Relaxed structures: amorphous SiO2/HfO2 with an oxide layer of 75% Ti and 25% B

Each slab has the added oxide between SiO2 below and HfO2 above. Learned potentials melted, quenched and relaxed it. DFT then relaxed only its middle, for up to 12 steps.

A slab (B2Hf24O111Si24Ti6), relaxed in r2SCAN:
167
Lattice="10.5 0 0 0 10.5 0 0 0 29" pbc="T T F"
O 4.976 3.59 5.325
O 7.311 4.863 5.376
O 5.118 6.359 5.385
O 6.064 8.851 5.437
O 5.819 0.955 5.526
O 8.697 2.614 5.631
O 8.28 0.032 5.657
O 0.345 1.408 5.703
O 3.318 1.573 5.803
Si 5.746 4.946 5.841
O 3.46 8.271 6.04
Si 4.845 2.131 6.077
O 9.864 5.05 6.134
Si 5.002 7.804 6.114
Si 6.719 10.214 6.062
Si 9.296 1.217 6.207
Si 8.514 4.124 6.188
Si 1.825 1.175 6.381
O 1.703 10.051 6.386
O 1.164 7.209 6.592
Si 2.095 8.552 6.867
Si 0.31 5.913 7.166
O 5.679 4.941 7.474
O 5.481 2.404 7.587
O 1.847 2.175 7.669
O 7.958 3.794 7.685
O 5.318 7.782 7.714
O 6.62 9.999 7.699
O 9.252 0.925 7.836
O 1.253 4.799 7.898
Si 6.4 3.652 8.158
O 9.771 6.56 8.191
O 2.117 8.838 8.465
Si 1.799 3.466 8.647
Si 5.643 9.071 8.648
O 8.858 8.914 8.865
O 4.357 10.012 8.966
Si 8.931 0.035 9.207
O 3.3 3.929 9.166
Si 9.232 7.421 9.448
Si 2.9 9.713 9.593
O 6.471 3.654 9.727
O 5.122 6.042 9.809
O 0.897 2.907 9.882
O 2.26 0.633 9.966
O 7.887 6.675 10.049
O 6.114 8.478 10.052
O 7.621 0.327 10.151
O 10.191 0.45 10.163
Si 3.937 4.996 10.241
Si 0.942 1.401 10.524
Si 6.321 6.928 10.481
O 10.469 7.473 10.536
O 2.626 5.886 10.636
O 2.81 8.737 10.896
Si 6.041 3.361 11.249
Ti 1.701 7.322 11.16
O 5.811 1.777 11.393
O 4.625 4.146 11.452
Si 6.951 0.631 11.634
O 1.071 1.62 12.121
O 6.009 6.753 12.063
O 7.295 3.826 12.164
O 6.122 10.005 12.459
O 8.16 1.242 12.551
O 1.837 7.091 12.952
O 3.185 0.465 13.236
O 8.051 7.761 13.199
Si 2.16 1.683 13.323
O 2.906 3.16 13.361
Ti 7.998 2.797 13.524
Si 6.632 6.994 13.533
Hf 4.716 9.858 13.885
O 6.962 5.647 14.35
O 6.529 2.591 14.37
Si 2.397 7.252 14.434
O 0.053 9.421 14.386
O 5.584 7.882 14.477
Ti 8.955 8.611 14.491
O 1.325 1.776 14.741
O 9.201 3.937 14.762
Ti 2.977 4.168 14.851
O 3.429 6.049 14.918
O 3.13 8.629 14.886
O 9.184 1.504 15.188
O 7.866 9.791 15.246
O 5.175 0.455 15.316
O 1.116 7.213 15.439
Ti 0.021 2.743 15.589
O 1.296 4.427 15.582
Hf 7.996 5.118 15.96
O 8.844 7.414 15.962
O 4.032 3.517 16.097
Hf 1.039 9.339 16.127
Si 8.586 0.398 16.226
Hf 5.956 2.067 16.26
Hf 4.771 7.315 16.541
O 2.361 0.023 16.837
O 6.906 3.818 16.751
O 6.762 6.803 16.761
B 7.879 7.578 16.96
O 7.43 1.041 17.104
Hf 1.111 5.895 17.061
O 9.797 10.138 17.063
O 0.042 2.461 17.352
O 9.699 5.449 17.471
O 2.854 7.264 17.496
O 5.113 8.937 17.569
O 4.71 1.851 17.82
O 4.76 5.572 17.831
O 0.799 8.16 17.891
O 8.036 8.2 18.125
Hf 3.774 3.639 18.246
O 2.04 4.639 18.215
B 2.174 8.187 18.287
Hf 3.515 0.305 18.472
O 2.501 2.024 18.998
O 7.403 5.304 19.095
O 2.667 9.072 19.122
Hf 0.562 2.197 19.247
Hf 6.22 9.185 19.337
Hf 9.509 9.249 19.267
Ti 5.695 5.604 19.442
Hf 9.254 5.537 19.529
O 7.86 10.189 19.553
O 0.07 0.381 19.819
O 5.009 0.103 19.852
O 10.286 3.886 19.936
O 4.928 3.977 19.857
O 9.994 7.329 19.928
O 5.543 7.36 19.954
O 3.711 2.094 21.609
O 8.962 2.09 21.608
O 3.714 5.587 21.604
O 8.961 5.592 21.604
O 3.711 9.104 21.601
O 8.96 9.102 21.6
O 0.987 2.092 21.808
O 6.237 2.089 21.798
O 0.984 5.589 21.801
O 6.235 5.585 21.805
O 0.984 9.094 21.798
O 6.234 9.089 21.801
Hf 5.118 0.339 22.09
Hf 10.368 0.342 22.093
Hf 5.119 3.836 22.095
Hf 10.37 3.839 22.096
Hf 5.124 7.337 22.091
Hf 10.371 7.342 22.088
Hf 2.455 2.091 23.195
Hf 7.702 2.087 23.191
Hf 2.456 5.589 23.187
Hf 7.707 5.586 23.189
Hf 2.455 9.094 23.185
Hf 7.707 9.091 23.187
O 1.302 0.339 23.619
O 3.744 0.342 23.564
O 6.551 0.339 23.616
O 8.993 0.339 23.565
O 1.306 3.843 23.622
O 3.746 3.841 23.567
O 6.554 3.835 23.62
O 8.994 3.841 23.564
O 1.309 7.342 23.61
O 3.748 7.343 23.557
O 6.559 7.337 23.616
O 8.998 7.343 23.557

A slab (B2Hf24O111Si24Ti6), relaxed in r2SCAN:
167
Lattice="10.5 0 0 0 10.5 0 0 0 30" pbc="T T F"
O 4.485 0.013 5.348
O 4.401 7.62 5.411
O 4.502 2.638 5.895
Si 3.951 9.093 5.947
O 2.312 8.982 5.989
O 3.802 5.15 6.09
Si 5.057 1.201 6.346
O 6.688 1.162 6.51
O 2.048 3.235 6.723
Si 3.596 3.694 6.739
Si 4.222 6.594 6.692
O 0.42 6.954 7.125
Si 1.615 8.083 7.198
O 10.227 4.294 7.348
O 8.996 0.065 7.397
O 5.656 6.439 7.434
O 4.698 9.013 7.411
O 8.428 6.353 7.624
O 2.917 7.122 7.607
Si 7.608 0.792 7.826
Si 0.862 3.185 7.823
O 4.47 0.941 7.863
Si 9.959 5.845 7.864
O 0.477 1.61 8.006
O 0.916 9.347 7.999
Si 10.395 0.1 8.26
O 4.059 3.789 8.287
Si 6.963 6.134 8.326
O 6.933 4.547 8.617
Si 5.059 10.08 8.559
O 8.03 2.126 8.698
O 6.671 10.283 8.725
O 1.39 3.783 9.25
O 10.243 5.855 9.44
Si 7.309 3.31 9.535
Si 4.344 3.247 9.833
O 6.8 6.854 9.794
O 4.245 9.633 9.845
O 9.856 10.279 9.772
O 5.877 2.781 10.039
Si 0.983 5.072 10.121
O 3.576 1.857 10.155
O 2.172 6.151 10.324
O 8.24 3.843 10.738
O 0.849 8.369 10.694
Si 9.934 9.142 10.934
O 8.638 8.155 11.013
O 3.986 4.149 11.203
Si 7.15 7.547 11.232
O 1.694 0.77 11.373
Si 1.937 7.386 11.363
Si 4.5 9.126 11.35
Si 3.219 1.173 11.546
O 0.478 4.527 11.524
O 6.029 8.713 11.507
O 3.399 8.012 11.692
O 9.838 2.099 11.9
Si 8.738 3.247 12.15
O 4.173 10.489 12.21
O 10.002 9.87 12.367
O 6.908 6.613 12.582
Ti 0.431 0.891 12.668
O 1.287 6.814 12.721
O 3.421 2.18 12.846
Si 3.702 3.843 12.805
O 7.458 2.521 12.857
Ti 0.657 5.163 13.207
O 9.276 4.337 13.259
O 2.353 4.489 13.413
O 1.907 10.147 13.735
O 7.951 0.425 13.804
B 7.899 1.774 13.941
O 4.864 4.099 13.898
O 7.909 8.377 14.016
Si 6.955 7.084 14.18
O 0.69 1.919 14.252
O 10.244 6.248 14.605
Hf 3.486 0.761 14.722
Si 8.391 9.702 14.773
O 8.427 2.404 15.017
O 10.008 9.7 15.042
O 5.443 1.569 15.057
O 7.732 6.023 15.143
Si 1.111 9.724 15.111
O 5.644 7.268 15.177
Hf 8.833 4.321 15.347
O 1.743 8.275 15.534
O 3.127 2.531 15.604
Ti 5.159 3.353 15.598
O 0.424 4.197 15.675
Ti 0.934 6.597 15.847
O 4.43 9.86 15.831
Ti 1.228 2.455 15.877
O 1.799 0.379 16.034
O 7.559 9.802 16.136
O 6.716 4.058 16.189
O 2.784 6.125 16.192
Hf 3.917 7.99 16.498
Hf 6.14 0.499 16.8
O 4.321 4.542 16.922
B 3.051 4.977 16.884
Hf 6.732 6.173 17.129
O 0.147 2.225 17.379
O 8.782 4.471 17.407
O 5.351 2.355 17.549
O 0.249 6.497 17.45
O 7.799 1.447 17.615
O 2.135 4.214 17.575
O 5.107 7.166 17.895
O 8.037 7.388 17.851
O 10.392 9.613 17.892
O 2.903 8.631 17.979
O 2.668 1.325 18.267
Hf 0.087 4.269 18.349
Hf 9.548 0.818 18.451
Hf 7.239 3.241 18.494
O 5.685 10.171 18.52
Hf 3.657 2.925 18.551
O 6.457 5.101 18.819
Hf 9.746 7.724 18.821
Hf 1.966 10.032 18.993
O 9.192 2.865 19.485
O 3.746 4.952 19.735
O 10.088 5.751 19.652
O 8.438 10.167 19.859
O 0.436 0.762 20.049
O 6.398 2.282 19.98
O 1.204 3.579 19.959
Hf 4.915 6.596 20.018
Ti 6.604 10.106 20.05
O 0.701 8.574 20.056
O 3.732 2.462 20.496
O 3.125 10.272 20.545
O 6.276 8.406 20.562
O 8.909 7.648 20.79
Hf 10.441 2.464 21.212
O 3.587 7.389 21.213
Hf 2.684 4.181 21.343
O 6.035 6.091 21.645
Hf 10.015 9.408 21.582
Hf 5.352 2.435 21.707
Hf 10.111 6.005 21.673
O 6.17 0.349 21.785
O 1.625 5.72 21.93
Hf 2.529 0.628 22.165
O 9.719 4.053 22.212
Hf 7.391 7.672 22.247
O 9.677 0.885 22.308
O 1.777 2.557 22.337
O 4.411 4.181 22.439
O 7.199 2.76 22.503
O 1.243 9.684 22.469
O 0.157 7.594 22.717
Hf 2.248 7.752 22.72
O 8.333 9.351 22.864
O 4.245 1.371 22.989
O 8.455 6.094 22.953
Hf 7.967 1.009 23.423
O 3.365 9.485 23.421
Hf 5.285 9.936 23.402
Hf 5.052 5.894 23.462
Hf 8.091 4.136 23.638
O 5.85 7.964 23.573
O 3.298 6.625 23.965
O 6.437 4.895 24.436
O 8.689 2.481 24.542
O 6.525 0.317 24.593

A slab (B2Hf24O111Si24Ti6), relaxed in r2SCAN:
167
Lattice="10.5 0 0 0 10.5 0 0 0 29" pbc="T T F"
O 0.985 2.749 5.442
O 1.237 5.369 5.569
O 4.037 5.784 5.64
O 2.121 0.061 5.816
O 10.129 0.573 5.817
O 2.299 7.861 5.794
O 9.185 4.072 6.025
Si 0.334 4.105 6.139
O 6.572 4.59 6.128
Si 2.515 6.272 6.117
O 8.583 8.67 6.121
Si 1.067 1.28 6.151
O 7.373 2.01 6.204
O 6.233 7.219 6.188
Si 5.492 5.781 6.454
Si 7.741 3.559 6.656
Si 1.964 9.177 6.691
Si 9.562 9.841 6.73
O 6.373 9.893 6.661
Si 7.108 8.425 6.82
Si 7.122 0.737 7.219
O 0.416 9.106 7.241
O 8.574 0.166 7.746
O 1.441 1.63 7.72
O 0.587 4.054 7.74
O 2.531 6.176 7.735
O 5.068 5.57 8.014
O 2.905 9.26 8.017
O 7.752 3.458 8.311
O 3.155 3.699 8.285
O 7.347 8.009 8.38
O 6.284 1.317 8.476
Si 1.657 3.068 8.457
Si 3.575 5.255 8.569
Si 6.853 2.59 9.341
Si 2.205 9.279 9.519
O 9.6 7.231 9.604
Si 8.197 8.047 9.74
O 5.611 3.469 9.793
O 0.858 10.198 9.773
O 1.74 7.767 9.945
O 1.392 2.91 10.066
O 8.646 9.569 10.103
O 3.711 5.303 10.184
O 3.403 9.846 10.458
O 7.762 2.183 10.597
Si 0.327 7.377 10.673
Si 10.066 10.001 10.779
Si 4.63 4.114 10.874
O 7.269 7.419 10.907
O 3.69 2.913 11.385
Si 2.086 2.868 11.546
O 0.356 6.018 11.495
O 9.749 0.816 11.62
O 10.49 8.669 11.646
O 4.881 8.159 11.868
Si 4.122 9.579 11.859
Si 8.553 1.86 11.964
O 5.553 4.764 11.998
Si 6.434 7.767 12.238
O 5.196 0.209 12.298
O 1.75 1.464 12.309
O 1.722 4.124 12.488
O 9.19 3.136 12.7
Si 1.075 5.554 12.868
O 7.53 1.162 13.01
O 7.114 9.04 12.974
O 2.939 9.648 13.025
B 5.444 5.492 13.141
Si 6.487 -0.001 13.29
O 6.337 6.544 13.274
O 1.967 6.813 13.355
Si 2.16 0.572 13.578
O 0.028 5.215 14.07
O 4.529 5.235 14.079
O 1.077 10.223 14.445
O 3.208 1.388 14.484
Ti 9.581 3.455 14.488
Hf 2.097 8.291 14.68
O 5.999 -0.001 14.858
O 0.093 2.047 14.914
O 8.349 6.108 15.139
O 8.044 3.127 15.305
O 8.838 10.091 15.542
Ti 4.451 0.876 15.705
O 3.4 7.216 15.692
O 0.455 7.705 15.674
Ti 9.989 6.114 15.812
B 7.135 6.383 15.755
Ti 10.305 0.496 15.893
Ti 4.374 5.654 15.876
O 5.024 2.687 16.026
O 6.819 7.692 16.001
O 3.507 9.613 15.957
O 6.355 5.293 16.093
O 10.332 4.322 16.396
O 3.117 4.578 16.497
Hf 7.154 9.566 16.606
Hf 6.878 3.054 16.91
O 0.879 10.145 17.206
O 6.615 1.018 17.287
O 9.435 1.557 17.403
O 3.945 1.086 17.491
O 9.354 6.692 17.521
O 4.774 6.59 17.608
Hf 3.736 8.357 17.617
O 1.603 2.371 17.814
Hf 3.589 3.114 17.766
Ti 10.402 3.18 17.886
O 1.818 7.474 17.963
O 5.574 9.291 18.047
Hf 10.48 8.425 18.073
O 8.52 9.384 18.115
O 8.346 3.914 18.248
O 5.515 3.776 18.377
Hf 5.168 0.499 19.089
Hf 1.752 0.602 19.102
O 0.256 4.581 19.076
O 3.235 9.727 19.085
Hf 8.892 0.587 19.214
O 3.229 4.526 19.203
Hf 8.843 5.621 19.192
Hf 5.138 5.589 19.268
Hf 1.829 5.944 19.314
O 0.119 9.812 19.538
O 7.019 6.406 19.587
O 7.021 1.323 19.742
O 3.533 1.776 19.717
O 10.446 1.866 19.705
O 10.453 7.048 19.739
O 3.598 6.987 19.782
O 1.758 0.518 21.359
O 5.267 0.521 21.357
O 8.768 0.521 21.352
O 1.756 5.77 21.36
O 5.265 5.774 21.357
O 8.763 5.774 21.363
O 5.263 3.046 21.549
O 5.27 8.298 21.547
O 1.761 3.042 21.559
O 8.762 3.048 21.55
O 1.771 8.295 21.555
O 8.773 8.296 21.555
Hf 0.01 1.928 21.842
Hf 3.513 1.93 21.844
Hf 7.015 1.93 21.838
Hf 0.02 7.178 21.849
Hf 3.52 7.181 21.842
Hf 7.019 7.181 21.843
Hf 1.762 4.513 22.944
Hf 5.265 4.515 22.938
Hf 8.762 4.514 22.944
Hf 1.771 9.763 22.944
Hf 5.272 9.763 22.939
Hf 8.773 9.766 22.94
O 0.014 0.552 23.313
O 3.516 0.554 23.312
O 7.024 0.554 23.307
O 0.014 5.803 23.321
O 3.512 5.805 23.31
O 7.011 5.806 23.316
O 0.008 3.361 23.371
O 3.516 3.365 23.369
O 7.011 3.364 23.366
O 0.024 8.611 23.376
O 3.526 8.613 23.37
O 7.019 8.614 23.368

A slab (B2Hf24O111Si24Ti6), relaxed in r2SCAN:
167
Lattice="10.5 0 0 0 10.5 0 0 0 29" pbc="T T F"
O 5.09 1.649 5.299
O 2.459 2.173 5.315
O 3.092 10.142 5.282
O 7.808 2.2 5.564
O 2.63 7.328 5.589
Si 3.602 1.123 5.784
O 6.095 4.151 5.826
O 10.441 2.784 5.879
O 9.418 0.23 6.042
Si 6.279 2.517 6.016
O 2.141 4.635 5.972
O 0.182 6.115 6.034
Si 3.26 8.761 6.132
Si 1.507 3.139 6.211
Si 9.194 1.832 6.34
Si 1.749 6.162 6.364
O 4.846 8.746 6.355
O 8.343 5.433 6.471
O 9.32 8.074 6.599
Si 6.777 5.261 6.816
O 6.265 6.781 6.771
O 7.219 9.412 6.894
Si 9.443 6.507 6.97
Si 8.832 9.543 6.995
Si 6.088 8.315 7.261
O 3.617 1.126 7.415
O 6.202 2.205 7.615
O 2.619 8.9 7.61
O 1.699 2.822 7.806
O 8.988 1.961 7.965
O 1.749 6.509 7.972
O 6.53 4.688 8.316
Si 3.077 2.262 8.442
O 4.138 3.494 8.542
O 9.324 9.931 8.494
O 9.465 6.393 8.602
Si 5.746 3.326 8.693
Si 2.61 7.685 8.684
O 5.972 8.357 8.894
O 3.969 6.852 8.998
Si 8.828 0.789 9.194
O 7.271 0.73 9.689
O 2.912 1.697 9.97
Si 5.157 7.456 9.963
O 2.152 8.504 9.994
O 6.095 2.983 10.194
Si 9.403 6.798 10.15
O 8.846 8.305 10.463
O 9.599 0.487 10.638
Si 6.476 1.554 10.832
O 5.954 6.336 10.783
O 0.385 6.685 10.805
O 8.465 5.731 10.909
O 4.529 8.447 11.087
O 5.073 0.935 11.328
Si 3.473 1.238 11.435
Si 2.981 8.786 11.37
Si 9.321 9.561 11.428
Si 7.138 5.898 11.814
O 2.814 10.314 11.844
O 7.503 1.913 12.012
O 0.175 8.986 12.132
Si 0.747 7.468 12.176
O 6.797 4.459 12.447
O 2.345 7.687 12.4
O 3.118 2.322 12.62
O 8.26 9.669 12.644
O 7.363 6.943 13.019
Si 7.248 3.068 13.103
O 0.11 6.56 13.36
O 5.969 2.471 13.945
O 8.564 3.228 14.008
Si 2.691 2.729 14.147
Hf 7.991 8.43 14.139
O 1.846 4.112 14.311
B 5.263 3.282 14.756
O 1.935 1.512 14.88
Hf 1.011 5.838 14.903
O 3.987 2.99 15.143
O 9.72 8.8 15.142
O 6.515 9.316 15.054
B 8.799 2.623 15.227
O 5.831 4.447 15.169
O 9.753 1.641 15.271
O 1.857 7.513 15.341
O 4.941 7.062 15.906
O 7.574 6.728 16.116
Ti 0.749 1.251 16.209
O 8.138 3.024 16.32
Ti 0.521 8.38 16.279
Ti 6.031 5.701 16.382
O 10.31 6.433 16.369
Ti 5.437 8.758 16.375
O 4.065 9.945 16.57
O 1.133 10.1 16.829
O 1.462 2.223 17.658
O 4.542 5.08 17.839
Hf 8.789 6.396 17.756
O 6.79 8.818 17.816
O 9.6 1.245 17.947
O 7.13 4.974 17.922
O 9.582 8.448 17.889
O 9.674 4.598 17.999
O 2.037 5.029 18.082
O 1.913 8.071 18.07
O 7.024 1.267 18.197
O 4.332 8.124 18.177
O 3.904 1.328 18.288
Hf 8.424 2.978 18.291
Hf 3.21 3.254 18.281
Ti 3.352 9.86 18.257
Hf 8.367 10.13 18.434
Ti 3.197 6.571 18.613
Hf 0.58 1.357 19.47
Hf 0.548 4.789 19.511
O 10.012 6.573 19.539
Hf 0.527 8.363 19.536
Hf 5.588 1.359 19.561
Hf 5.894 4.924 19.551
Hf 5.842 8.275 19.598
O 4.688 3.235 19.673
O 4.663 10.009 19.691
O 9.952 2.996 19.82
O 9.908 10.105 19.817
O 1.963 10.172 19.76
O 4.587 6.517 19.93
O 7.194 6.68 19.891
O 2.028 3.108 19.954
O 7.189 3.207 19.964
O 1.991 6.593 20.053
O 7.213 9.972 20.066
O 0.831 1.363 21.642
O 0.826 4.859 21.643
O 0.828 8.36 21.644
O 6.08 1.358 21.654
O 6.076 4.853 21.656
O 6.077 8.349 21.655
O 3.36 1.358 21.838
O 8.608 1.356 21.848
O 3.355 4.862 21.84
O 3.357 8.36 21.84
O 8.602 4.853 21.856
O 8.606 8.355 21.851
Hf 2.242 3.109 22.121
Hf 7.491 3.103 22.143
Hf 2.241 6.61 22.124
Hf 7.491 6.604 22.142
Hf 2.242 10.11 22.124
Hf 7.494 10.105 22.138
Hf 4.826 1.356 23.235
Hf 10.083 1.357 23.233
Hf 4.824 4.857 23.236
Hf 10.083 4.854 23.235
Hf 4.824 8.356 23.236
Hf 10.081 8.356 23.234
O 0.878 3.109 23.6
O 6.121 3.103 23.615
O 0.877 6.607 23.601
O 6.122 6.602 23.615
O 0.876 10.112 23.599
O 6.121 10.106 23.605
O 3.679 3.109 23.651
O 8.936 3.103 23.668
O 3.679 6.61 23.656
O 8.937 6.607 23.664
O 3.678 10.108 23.659
O 8.935 10.107 23.664

A slab (B2Hf24O111Si24Ti6), relaxed in r2SCAN:
167
Lattice="10.5 0 0 0 10.5 0 0 0 29" pbc="T T F"
O 4.387 8.602 5.352
O 2.157 7.042 5.492
O 7.006 9.18 5.517
O 1.742 9.541 5.57
O 4.971 0.527 5.762
O 9.665 8.575 5.779
Si 2.89 8.423 5.927
Si 5.517 9.542 6.069
O 5.868 2.868 6.206
O 2.182 4.626 6.231
O 10.315 5.756 6.172
O 10.125 0.453 6.3
O 7.888 6.806 6.276
O 8.047 4.34 6.376
Si 8.16 8.385 6.351
Si 0.329 9.527 6.389
O 3.144 2.26 6.515
Si 1.388 6 6.469
Si 4.702 1.822 6.673
O 0.4 2.81 6.69
Si 8.85 5.644 6.84
Si 1.938 3.24 6.994
Si 7.188 3.207 7.098
Si 9.874 1.693 7.271
O 8.286 2.009 7.254
O 3.113 8.473 7.544
O 5.635 9.435 7.682
O 8.072 8.752 7.945
O 0.643 9.047 7.927
O 1.496 6.551 8.001
O 4.987 1.571 8.266
O 8.966 5.626 8.464
Si 1.843 8.073 8.468
O 1.97 3.516 8.579
O 6.578 3.609 8.568
O 10.328 1.296 8.756
Si 6.776 9.222 8.809
Si 5.497 2.675 9.367
O 7.157 -0.001 9.709
Si 2.563 2.918 9.945
O 6.432 8.044 9.903
O 4.127 3.297 9.968
Si 9.335 5.673 10.015
O 2.09 1.339 10.051
O 2.059 8.204 10.052
Si 0.485 0.986 10.197
O 0.009 6.708 10.391
O 9.79 4.239 10.514
O 6.283 2.159 10.648
O 0.079 10.053 10.817
O 7.968 6.101 10.864
Si 6.702 0.686 11.126
O 1.801 3.714 11.114
Si 1.269 7.343 11.18
Si 7.295 7.615 11.201
O 10.398 1.936 11.354
O 8.539 8.611 11.379
Si 0.27 3.478 11.551
O 2.33 6.361 11.838
O 5.493 10.38 11.814
Si 9.842 9.288 12.04
O 7.889 0.896 12.211
O 5.573 4.341 12.394
O 0.545 8.187 12.425
Ti 7.087 5.231 12.647
O 6.569 7.214 12.575
O 8.3 3.903 12.796
O 0.13 3.853 13.111
O 4.545 2.024 13.155
O 3.144 4.304 13.299
Si 2.868 5.886 13.299
Si 4.573 3.584 13.444
O 9.421 9.877 13.491
Ti 4.978 0.291 13.58
B 9.373 3.894 13.647
O 4.21 6.696 13.691
Si 8.098 0.385 13.77
O 9.303 6.471 13.832
O 3.493 9.833 13.8
O 6.689 10.186 14.181
O 1.648 6.146 14.322
O 6.861 5.486 14.412
Ti 0.277 7.263 14.542
Ti 5.688 7.163 14.695
O 8.497 1.482 14.861
O 4.993 3.773 15.011
O 9.182 3.974 14.99
Ti 8.451 5.768 15.53
O 1.366 8.513 15.606
O 4.514 0.847 15.72
O 4.836 8.416 15.75
Hf 3.095 9.629 15.75
O 7.428 7.349 15.89
B 5.185 4.638 16.058
O 5.051 6 16.096
O 10.061 6.73 16.184
Hf 8.62 2.574 16.567
O 7.931 4.705 16.991
O 2.289 0.425 17.116
Ti 4.881 1.983 17.094
O 5.444 3.994 17.216
O 9.968 1.241 17.317
O 6.749 1.807 17.273
O 10.338 3.647 17.352
O 3.078 3.078 17.51
O 9.901 9.112 17.486
O 3.059 8.492 17.588
O 6.589 9.225 17.606
Hf 0.949 7.695 17.655
Hf 8.251 7.955 17.738
Hf 1.259 2.189 17.808
Hf 5.064 7.719 17.822
O 1.583 5.881 18.281
O 6.799 6.719 18.528
O 4.636 0.879 18.594
O 9.685 6.758 18.644
O 4.41 6.086 18.761
Hf 6.488 4.783 18.881
Hf 10.117 4.859 18.941
Hf 6.588 0.095 19.047
Hf 3.128 4.616 18.955
Hf 2.913 10.098 18.987
Hf 9.879 10.461 19.03
O 8.263 1.068 19.303
O 1.255 0.931 19.354
O 8.285 3.983 19.449
O 1.243 8.831 19.393
O 1.275 3.603 19.474
O 4.735 8.951 19.463
O 8.254 9.043 19.504
O 4.862 3.63 19.563
O 3.018 4.861 21.123
O 6.52 4.858 21.122
O 10.018 4.861 21.121
O 3.025 10.107 21.118
O 6.519 10.11 21.12
O 10.026 10.112 21.117
O 3.021 2.333 21.308
O 6.516 2.332 21.313
O 10.018 2.335 21.315
O 3.019 7.582 21.319
O 6.523 7.58 21.31
O 10.015 7.584 21.316
Hf 1.27 3.45 21.601
Hf 4.768 3.452 21.603
Hf 8.267 3.45 21.604
Hf 1.268 8.698 21.601
Hf 4.772 8.698 21.602
Hf 8.268 8.7 21.601
Hf 3.021 0.862 22.7
Hf 6.518 0.865 22.704
Hf 10.02 0.863 22.702
Hf 3.016 6.112 22.708
Hf 6.519 6.114 22.705
Hf 10.014 6.112 22.707
O 1.273 2.008 23.125
O 4.766 2.013 23.131
O 8.267 2.013 23.131
O 1.266 4.816 23.077
O 4.766 4.82 23.078
O 8.266 4.82 23.077
O 1.262 7.259 23.131
O 4.771 7.261 23.129
O 8.265 7.264 23.136
O 1.273 10.067 23.072
O 4.772 10.069 23.075
O 8.273 10.073 23.069
